Relaxed point defects in ScGaO3 (P63cm)

Each is one defect in a periodic cell, named by the atoms that it adds and removes. Nearby atoms may have rearranged, and its site needn't be the most stable one. Unless it was free, the lattice is the bulk crystal's, which may come from another functional.

Tc in place of one Sc atom (Ga18O54Sc17Tc, charge +4), loosely relaxed in r2SCAN:
90
Lattice="8.579 4.9531 0 0 9.9061 0 0 0 11.5071" pbc="T T T"
Sc 2.858 4.952 0.012
Sc 5.676 6.659 0.475
Sc 2.924 8.25 0.477
Sc 8.549 8.317 0.474
Sc 8.549 11.492 0.475
Sc 2.924 11.561 0.476
Sc 5.675 13.15 0.473
O 1.956 3.39 1.164
O 4.662 4.95 1.162
O 7.813 6.284 1.157
O 1.954 6.515 1.161
O 4.848 8.399 1.221
O 1.54 9.907 1.161
O 7.455 9.905 1.22
O 4.85 11.408 1.22
O 7.811 13.528 1.159
O 5.761 6.616 2.816
O 8.542 8.222 2.818
O 2.85 8.296 2.819
O 2.85 11.51 2.819
O 8.542 11.584 2.817
O 5.76 13.189 2.817
Ga 1.897 3.286 3.11
Ga 4.781 4.95 3.108
Ga 1.895 6.616 3.108
Ga 7.63 6.591 3.172
Ga 4.769 8.262 3.157
Ga 1.89 9.904 3.169
Ga 7.612 9.903 3.156
Ga 4.77 11.543 3.155
Ga 7.629 13.215 3.172
O 8.574 4.95 3.449
O 2.858 4.951 3.352
O 5.717 9.902 3.44
O 1.829 3.168 5.001
O 4.916 4.951 4.998
O 1.828 6.733 5
O 7.539 6.749 5.037
O 4.685 8.115 5.034
O 2.072 9.905 5.036
O 7.784 9.905 5.033
O 4.685 11.693 5.032
O 7.539 13.058 5.037
Sc 2.858 4.951 5.746
Sc 8.577 4.951 5.729
Sc 5.718 9.903 5.798
Sc 5.709 6.611 6.156
Sc 2.87 8.251 6.156
Sc 8.573 8.265 6.156
Sc 8.573 11.544 6.157
Sc 2.87 11.557 6.157
Sc 5.71 13.197 6.154
O 0.872 1.513 6.941
O 6.826 4.95 6.938
O 0.873 8.389 6.938
O 3.744 3.419 6.993
O 1.088 4.951 6.994
O 3.743 6.483 6.994
O 6.606 8.368 7.01
O 3.945 9.904 7.009
O 6.604 11.44 7.011
Ga 0.956 1.655 8.789
O 2.826 1.657 8.772
O 0.023 3.276 8.778
O 5.728 3.334 8.778
Ga 6.664 4.952 8.785
O 0.023 6.629 8.776
O 5.728 6.57 8.773
O 2.825 8.247 8.771
Ga 0.955 8.251 8.786
Ga 3.808 3.307 8.903
Ga 0.959 4.952 8.903
Ga 3.808 6.597 8.904
Ga 6.678 8.242 8.922
Ga 3.799 9.904 8.921
Ga 6.678 11.568 8.922
O 2.858 4.952 9.243
O 8.575 4.953 9.2
O 5.719 9.905 9.252
O 0.892 1.533 10.823
O 3.897 3.147 10.833
O 6.799 4.95 10.821
O 0.776 4.951 10.834
O 3.899 6.755 10.834
O 0.887 8.37 10.821
O 3.62 9.904 10.849
O 6.766 8.086 10.851
O 6.766 11.72 10.851
Tc 8.571 4.95 11.429
Sc 5.717 9.905 11.499

Tc in place of one Sc atom (Ga18O54Sc17Tc, charge +2, atomic moments summing to 1.9 μB), loosely relaxed in r2SCAN:
90
Lattice="8.579 4.9531 0 0 9.9061 0 0 0 11.5071" pbc="T T T"
Sc 2.858 4.951 0.005
Sc 5.717 9.904 -0.001
Sc 5.702 6.625 0.459
Sc 2.887 8.251 0.459
Sc 8.565 8.278 0.456
Sc 8.566 11.531 0.457
Sc 2.886 11.558 0.457
Sc 5.702 13.185 0.457
O 1.974 3.421 1.194
O 4.625 4.951 1.194
O 7.774 6.345 1.159
O 1.974 6.482 1.193
O 4.845 8.392 1.219
O 1.606 9.903 1.158
O 7.464 9.905 1.217
O 4.845 11.417 1.218
O 7.774 13.466 1.161
O 5.753 6.609 2.842
O 8.552 8.226 2.841
O 2.847 8.287 2.842
O 2.847 11.52 2.84
O 8.551 11.58 2.841
O 5.752 13.195 2.842
Ga 1.897 3.286 3.124
Ga 4.781 4.949 3.124
Ga 1.895 6.615 3.124
Ga 4.766 8.256 3.146
Ga 7.618 9.903 3.145
Ga 4.766 11.549 3.145
Ga 7.631 6.589 3.154
Ga 1.89 9.905 3.154
Ga 7.63 13.217 3.155
O 2.858 4.951 3.41
O 5.716 9.903 3.441
O 8.577 14.856 3.447
O 1.819 3.152 5.017
O 4.936 4.951 5.018
O 7.543 6.742 5.04
O 1.818 6.751 5.017
O 4.68 8.107 5.032
O 2.066 9.905 5.04
O 7.791 9.904 5.031
O 4.68 11.701 5.031
O 7.543 13.066 5.042
Sc 2.858 4.951 5.743
Sc 8.577 4.952 5.751
Sc 5.717 9.904 5.766
Sc 5.718 6.606 6.19
Sc 2.862 8.255 6.189
Sc 8.574 8.256 6.189
Sc 2.862 11.554 6.19
Sc 8.574 11.552 6.191
Sc 5.717 13.202 6.19
O 0.865 1.499 6.986
O 3.735 3.434 6.975
O 1.106 4.951 6.975
O 6.845 4.951 6.985
O 3.734 6.468 6.976
O 0.865 8.404 6.984
O 6.595 8.385 6.988
O 3.963 9.904 6.988
O 6.594 11.423 6.989
O 2.853 1.655 8.696
O 0.007 3.299 8.697
O 5.716 3.31 8.698
O 0.007 6.606 8.696
O 5.716 6.594 8.695
O 2.852 8.249 8.697
Ga 0.963 1.67 8.868
Ga 3.809 3.304 8.893
Ga 0.955 4.952 8.894
Ga 6.651 4.952 8.867
Ga 3.809 6.6 8.894
Ga 0.962 8.236 8.867
Ga 6.673 8.25 8.908
Ga 3.807 9.905 8.908
Ga 6.673 11.559 8.909
O 2.858 4.952 9.216
O 5.718 9.905 9.226
O 0 0.001 9.306
O 0.969 1.679 10.811
O 3.895 3.155 10.809
O 0.784 4.952 10.81
O 6.634 4.953 10.81
O 3.895 6.746 10.809
O 6.756 8.102 10.82
O 0.97 8.224 10.81
O 3.636 9.903 10.82
O 6.758 11.706 10.822
Tc 8.573 4.95 11.456

Tc in place of one Sc atom (Ga18O54Sc17Tc, atomic moments summing to 1.9 μB), loosely relaxed in r2SCAN:
90
Lattice="8.579 4.9531 0 0 9.9061 0 0 0 11.5071" pbc="T T T"
Tc 0.001 3.301 0.253
Sc 5.72 3.303 0.441
Sc 2.859 8.254 0.434
Sc 2.848 1.654 0.459
Sc 0.002 6.592 0.458
Sc 5.729 6.611 0.458
O 1.874 3.448 1.219
O 4.595 4.941 1.21
O 1.985 6.466 1.205
O 7.771 6.559 1.219
O 4.845 8.393 1.205
O 7.516 9.8 1.216
O 1.748 9.904 1.205
O 4.861 11.414 1.21
O 7.702 13.361 1.211
O 2.866 1.666 2.853
O 5.732 6.588 2.852
O 2.86 8.253 2.872
O 8.56 11.551 2.852
O 5.719 13.206 2.884
Ga 1.884 3.304 3.133
Ga 4.766 4.949 3.136
Ga 1.895 6.606 3.128
Ga 7.64 6.62 3.133
Ga 4.77 8.242 3.128
Ga 1.915 9.912 3.128
Ga 7.634 9.883 3.132
Ga 4.768 11.556 3.137
Ga 7.624 13.207 3.137
O 0 3.3 3.281
O 2.855 4.956 3.422
O 0.006 9.905 3.424
O 5.718 9.898 3.422
O 4.922 4.954 5.031
O 1.813 6.748 5.021
O 7.488 6.656 5.05
O 4.687 8.102 5.021
O 2.077 9.914 5.02
O 7.74 10 5.05
O 4.686 11.691 5.031
O 7.548 13.071 5.031
O 1.93 3.156 5.05
Sc 2.867 4.954 5.75
Sc 5.714 9.911 5.749
Sc 8.576 14.851 5.751
Sc 0 3.302 6.01
Sc 5.72 3.301 6.191
Sc 5.718 6.592 6.207
Sc 2.859 8.255 6.179
Sc 2.87 11.561 6.208
Sc 8.569 11.564 6.208
O 0.866 1.534 6.931
O 1.097 4.936 6.93
O 6.615 8.388 6.93
O 3.762 3.448 6.988
O 6.825 4.925 6.988
O 3.718 6.473 6.971
O 0.888 8.402 6.97
O 3.973 9.889 6.97
O 6.571 11.439 6.989
O 0 3.303 8.627
O 0.003 6.607 8.63
O 5.716 6.605 8.631
O 2.86 11.556 8.63
O 5.719 3.302 8.715
O 2.86 8.256 8.668
Ga 0.944 1.665 8.843
Ga 0.947 4.94 8.841
Ga 6.688 8.256 8.842
Ga 3.811 3.298 8.904
Ga 6.668 4.957 8.904
Ga 3.814 6.608 8.892
Ga 0.956 8.254 8.892
Ga 3.809 9.906 8.891
Ga 6.678 11.559 8.905
O 0.005 0.006 9.193
O 2.853 4.956 9.191
O 5.72 9.9 9.192
O 1.054 1.794 10.754
O 3.865 3.162 10.811
O 0.779 4.97 10.751
O 6.526 4.975 10.81
O 3.903 6.735 10.795
O 1.021 8.111 10.794
O 6.745 8.096 10.752
O 3.653 9.919 10.794
O 6.765 11.672 10.811
Sc 0.007 0.007 11.505
Sc 2.848 4.956 11.503
Sc 5.721 9.894 11.502

Tc in place of one Sc atom (Ga18O54Sc17Tc, charge +1, atomic moments summing to 2.9 μB), loosely relaxed in r2SCAN:
90
Lattice="8.579 4.9531 0 0 9.9061 0 0 0 11.5071" pbc="T T T"
Sc 2.868 4.964 0.004
Sc 0.005 9.89 0.005
Sc 5.705 9.906 0.004
Tc 0.001 3.302 0.272
Sc 2.86 8.253 0.45
Sc 5.712 6.595 0.47
Sc 2.87 11.553 0.47
Sc 8.576 11.566 0.469
Sc 5.719 13.207 0.45
O 1.832 3.437 1.204
O 4.591 4.943 1.219
O 1.976 6.455 1.204
O 7.783 6.601 1.202
O 4.859 8.388 1.205
O 7.545 9.77 1.202
O 1.744 9.917 1.204
O 4.86 11.408 1.219
O 7.707 13.363 1.22
O 2.862 1.677 2.854
O 5.744 6.583 2.852
O 2.861 8.252 2.861
O 8.552 11.544 2.852
O 5.719 13.205 2.879
O 0.001 3.302 3.145
Ga 4.769 4.944 3.15
Ga 1.894 6.602 3.133
Ga 4.773 8.241 3.134
Ga 1.912 9.914 3.133
Ga 1.883 3.3 3.16
Ga 7.638 6.626 3.159
Ga 7.639 9.884 3.16
Ga 4.77 11.559 3.15
Ga 7.62 13.208 3.151
O 2.852 4.944 3.416
O 8.576 4.963 3.416
O 5.73 9.9 3.416
O 4.922 4.951 5.038
O 1.818 6.744 5.023
O 4.687 8.106 5.023
O 2.072 9.909 5.023
O 4.688 11.691 5.039
O 7.547 13.071 5.039
O 1.887 3.159 5.064
O 7.513 6.691 5.062
O 7.757 9.96 5.063
Sc 2.867 4.951 5.756
Sc 5.715 9.91 5.757
Sc 8.575 14.852 5.757
Sc 0 3.301 6.121
Sc 5.717 6.592 6.203
Sc 2.859 8.253 6.186
Sc 2.869 11.559 6.204
Sc 8.571 11.562 6.204
Sc 5.719 13.206 6.211
O 0.874 1.515 6.948
O 1.109 4.951 6.948
O 6.595 8.388 6.948
O 3.752 3.44 6.999
O 6.824 4.935 6.999
O 3.728 6.471 6.983
O 0.882 8.392 6.982
O 3.968 9.897 6.982
O 6.581 11.432 7.001
O 0 3.302 8.622
O 2.851 1.649 8.674
O 5.719 3.301 8.724
O 0.005 6.596 8.674
O 5.723 6.611 8.674
O 2.86 8.254 8.685
Ga 0.946 1.655 8.846
Ga 0.953 4.945 8.846
Ga 6.679 8.258 8.846
Ga 3.809 3.298 8.913
Ga 6.671 4.956 8.914
Ga 3.815 6.61 8.899
Ga 0.958 8.249 8.898
Ga 3.806 9.903 8.898
Ga 6.676 11.555 8.915
O 0.014 0.009 9.22
O 2.844 4.96 9.219
O 5.72 9.888 9.219
O 1.01 1.843 10.777
O 3.864 3.167 10.827
O 0.757 4.905 10.776
O 6.529 4.973 10.827
O 3.909 6.737 10.808
O 1.021 8.104 10.808
O 6.813 8.107 10.776
O 3.648 9.92 10.808
O 6.763 11.668 10.828

Tc in place of one Sc atom (Ga18O54Sc17Tc, charge +3, atomic moments summing to 1 μB), loosely relaxed in r2SCAN:
90
Lattice="8.579 4.9531 0 0 9.9061 0 0 0 11.5071" pbc="T T T"
Sc 2.857 4.953 0.007
Sc 5.688 6.646 0.463
Sc 2.901 8.255 0.465
Sc 8.568 8.284 0.456
Sc 8.556 11.499 0.469
Sc 2.882 11.56 0.456
Sc 5.674 13.158 0.468
O 7.81 6.308 1.148
O 1.566 9.913 1.15
O 1.97 3.416 1.184
O 4.647 4.953 1.174
O 1.964 6.502 1.175
O 4.841 8.391 1.218
O 7.457 9.897 1.217
O 4.837 11.407 1.216
O 7.794 13.504 1.161
O 5.765 6.616 2.819
O 8.548 8.221 2.826
O 2.846 8.298 2.824
O 2.842 11.517 2.828
O 8.544 11.581 2.824
O 5.755 13.191 2.825
Ga 1.896 3.288 3.12
Ga 4.783 4.952 3.112
Ga 1.895 6.619 3.114
Ga 7.615 9.899 3.149
Ga 4.76 11.546 3.148
Ga 7.636 6.589 3.163
Ga 4.767 8.259 3.151
Ga 1.885 9.907 3.159
Ga 7.626 13.213 3.17
O 2.859 4.955 3.384
O 5.715 9.903 3.438
O 8.573 14.853 3.446
O 1.824 3.162 5.013
O 4.931 4.955 5.002
O 1.822 6.748 5.004
O 7.546 6.749 5.039
O 4.681 8.11 5.029
O 2.069 9.911 5.037
O 7.788 9.905 5.03
O 4.68 11.698 5.03
O 7.541 13.064 5.04
Sc 0.002 0.004 5.743
Sc 2.859 4.956 5.742
Sc 5.718 9.907 5.78
Sc 2.864 1.653 6.185
Sc 5.714 6.611 6.172
Sc 2.865 8.255 6.172
Sc 8.576 8.261 6.184
Sc 8.574 11.55 6.172
Sc 5.713 13.201 6.169
O 0.868 1.506 6.978
O 3.743 3.435 6.981
O 1.101 4.96 6.982
O 6.837 4.953 6.957
O 3.739 6.479 6.981
O 0.869 8.399 6.96
O 6.597 8.379 6.997
O 3.956 9.903 6.997
O 6.6 11.435 6.999
O 2.848 1.661 8.722
O 0.013 3.299 8.725
O 5.726 3.326 8.737
O 0.014 6.623 8.736
O 5.723 6.585 8.732
O 2.839 8.25 8.735
Ga 6.665 4.958 8.818
Ga 0.959 8.252 8.823
Ga 0.965 1.673 8.854
Ga 3.812 3.311 8.895
Ga 0.959 4.959 8.896
Ga 3.81 6.603 8.896
Ga 6.675 8.25 8.913
Ga 3.806 9.907 8.913
Ga 6.676 11.567 8.916
O 2.86 4.957 9.229
O 5.721 9.91 9.239
O 0.002 0.008 9.265
O 0.937 1.633 10.822
O 3.895 3.153 10.82
O 6.727 4.92 10.802
O 0.78 4.953 10.82
O 3.898 6.753 10.822
O 6.758 8.089 10.834
O 0.89 8.286 10.809
O 3.626 9.901 10.832
O 6.759 11.714 10.842
Tc 8.553 14.832 11.44
Sc 5.716 9.902 11.5

Tc in place of one Sc atom (Ga18O54Sc17Tc, charge -2, atomic moments summing to 1.7 μB), loosely relaxed in r2SCAN:
90
Lattice="8.579 4.9531 0 0 9.9061 0 0 0 11.5071" pbc="T T T"
Sc 0.009 0.023 0.005
Sc 5.733 9.898 0.006
Tc 0 3.301 0.242
Sc 2.86 8.245 0.442
Sc 2.838 1.653 0.469
Sc 5.719 3.308 0.454
Sc 5.764 6.626 0.486
Sc 8.576 11.524 0.467
O 1.893 3.454 1.225
O 4.592 4.948 1.215
O 1.99 6.462 1.221
O 7.76 6.459 1.245
O 4.844 8.401 1.217
O 1.753 9.892 1.222
O 7.468 9.856 1.229
O 4.856 11.413 1.218
O 7.703 13.35 1.218
O 2.857 1.658 2.875
O 5.718 3.302 2.902
O 5.724 6.601 2.881
O 2.863 8.249 2.901
O 8.572 11.545 2.886
Ga 1.88 3.3 3.141
Ga 4.763 4.954 3.14
Ga 1.898 6.604 3.147
Ga 7.641 6.608 3.139
Ga 4.766 8.245 3.147
Ga 1.917 9.903 3.148
Ga 7.624 9.883 3.136
Ga 4.761 11.558 3.145
Ga 7.628 13.2 3.144
O 8.571 8.252 3.208
O 2.854 4.954 3.447
O 0.014 9.892 3.461
O 5.709 9.899 3.453
O 4.93 4.956 5.047
O 1.815 6.75 5.049
O 4.678 11.699 5.049
O 1.891 3.15 5.067
O 7.504 6.685 5.065
O 4.685 8.096 5.05
O 2.089 9.911 5.05
O 7.76 9.968 5.065
O 7.54 13.06 5.051
Sc 2.867 4.951 5.75
Sc 5.715 9.912 5.748
Sc 8.577 14.851 5.75
Sc 0 3.3 6.092
Sc 5.716 3.303 6.201
Sc 5.72 6.592 6.217
Sc 2.861 8.252 6.2
Sc 2.869 11.56 6.22
Sc 8.568 11.564 6.217
O 0.865 1.519 6.943
O 1.109 4.945 6.939
O 6.607 8.396 6.939
O 3.751 3.453 6.98
O 6.831 4.929 6.981
O 3.72 6.464 6.973
O 0.885 8.41 6.968
O 3.983 9.89 6.972
O 6.565 11.43 6.979
O 0.009 3.303 8.632
O 5.718 6.603 8.622
O 2.872 11.553 8.614
O 8.571 11.577 8.603
O 5.716 3.303 8.689
O 2.859 8.253 8.66
Ga 0.957 1.659 8.864
Ga 3.814 3.294 8.911
Ga 0.947 4.957 8.859
Ga 6.665 4.955 8.911
Ga 3.818 6.604 8.91
Ga 0.953 8.258 8.906
Ga 6.688 8.257 8.859
Ga 3.814 9.903 8.905
Ga 6.675 11.563 8.909
O 2.864 4.945 9.187
O 8.573 4.957 9.185
O 5.724 9.906 9.194
O 0.782 5.058 10.738
O 1.099 1.743 10.755
O 3.876 3.151 10.819
O 6.513 4.967 10.815
O 3.902 6.737 10.809
O 1.031 8.114 10.806
O 6.73 8.084 10.758
O 3.653 9.912 10.807
O 6.756 11.693 10.813
Sc 2.819 4.938 11.5

Tc in place of one Sc atom (Ga18O54Sc17Tc, charge -1, atomic moments summing to 0.9 μB), loosely relaxed in r2SCAN:
90
Lattice="8.579 4.9531 0 0 9.9061 0 0 0 11.5071" pbc="T T T"
Sc 0.005 0.037 0.002
Tc 8.575 8.256 0.251
Sc 5.718 3.315 0.44
Sc 2.855 8.244 0.424
Sc 2.838 1.66 0.472
Sc 5.772 6.636 0.472
Sc 8.575 11.511 0.458
O 1.971 3.46 1.231
O 4.608 4.953 1.216
O 7.741 6.436 1.247
O 1.989 6.469 1.227
O 4.827 8.407 1.221
O 1.752 9.89 1.227
O 7.437 9.867 1.219
O 4.851 11.427 1.218
O 7.698 13.338 1.217
O 5.715 3.301 2.912
O 5.719 6.616 2.888
O 2.856 8.246 2.917
O 8.573 11.541 2.889
O 2.853 11.552 2.884
Ga 1.889 3.302 3.124
Ga 4.766 4.963 3.126
Ga 1.895 6.603 3.144
Ga 7.639 6.604 3.128
Ga 4.756 8.25 3.142
Ga 1.912 9.898 3.144
Ga 7.616 9.885 3.12
Ga 4.756 11.558 3.135
Ga 7.625 13.197 3.132
O 8.573 8.253 3.154
O 2.857 4.959 3.443
O 5.702 9.901 3.445
O 0.012 9.886 3.453
O 1.874 3.154 5.041
O 4.926 4.962 5.031
O 1.812 6.749 5.043
O 7.511 6.7 5.043
O 4.683 8.106 5.044
O 2.081 9.914 5.043
O 7.761 9.954 5.042
O 4.676 11.698 5.034
O 7.541 13.061 5.036
Sc 2.863 4.955 5.742
Sc 5.71 9.912 5.742
Sc 8.577 14.852 5.741
Sc 8.576 8.256 6.084
Sc 2.866 1.654 6.213
Sc 5.715 3.305 6.181
Sc 5.715 6.596 6.214
Sc 2.857 8.253 6.197
Sc 8.566 11.564 6.214
O 0.859 1.532 6.949
O 1.1 4.937 6.947
O 6.613 8.397 6.949
O 3.749 3.451 6.969
O 6.83 4.933 6.97
O 3.713 6.464 6.973
O 0.881 8.413 6.967
O 3.979 9.891 6.97
O 6.563 11.431 6.97
O 5.71 6.603 8.599
O 2.855 8.258 8.649
O 2.87 11.559 8.596
O 8.566 11.582 8.585
O 0.001 3.308 8.688
O 5.717 3.311 8.674
Ga 0.957 1.664 8.866
Ga 3.816 3.299 8.898
Ga 0.945 4.964 8.859
Ga 6.665 4.962 8.897
Ga 3.808 6.601 8.906
Ga 0.946 8.265 8.9
Ga 6.673 8.262 8.862
Ga 3.812 9.907 8.898
Ga 6.669 11.571 8.895
O 2.862 4.939 9.164
O 8.569 4.968 9.166
O 5.72 9.922 9.169
O 0.796 5.074 10.728
O 6.658 8.088 10.741
O 1.114 1.744 10.754
O 3.877 3.15 10.795
O 6.511 4.971 10.791
O 3.884 6.737 10.79
O 1.02 8.127 10.788
O 3.65 9.91 10.787
O 6.756 11.692 10.79
Sc 2.806 4.935 11.499
Sc 5.724 9.897 11.496
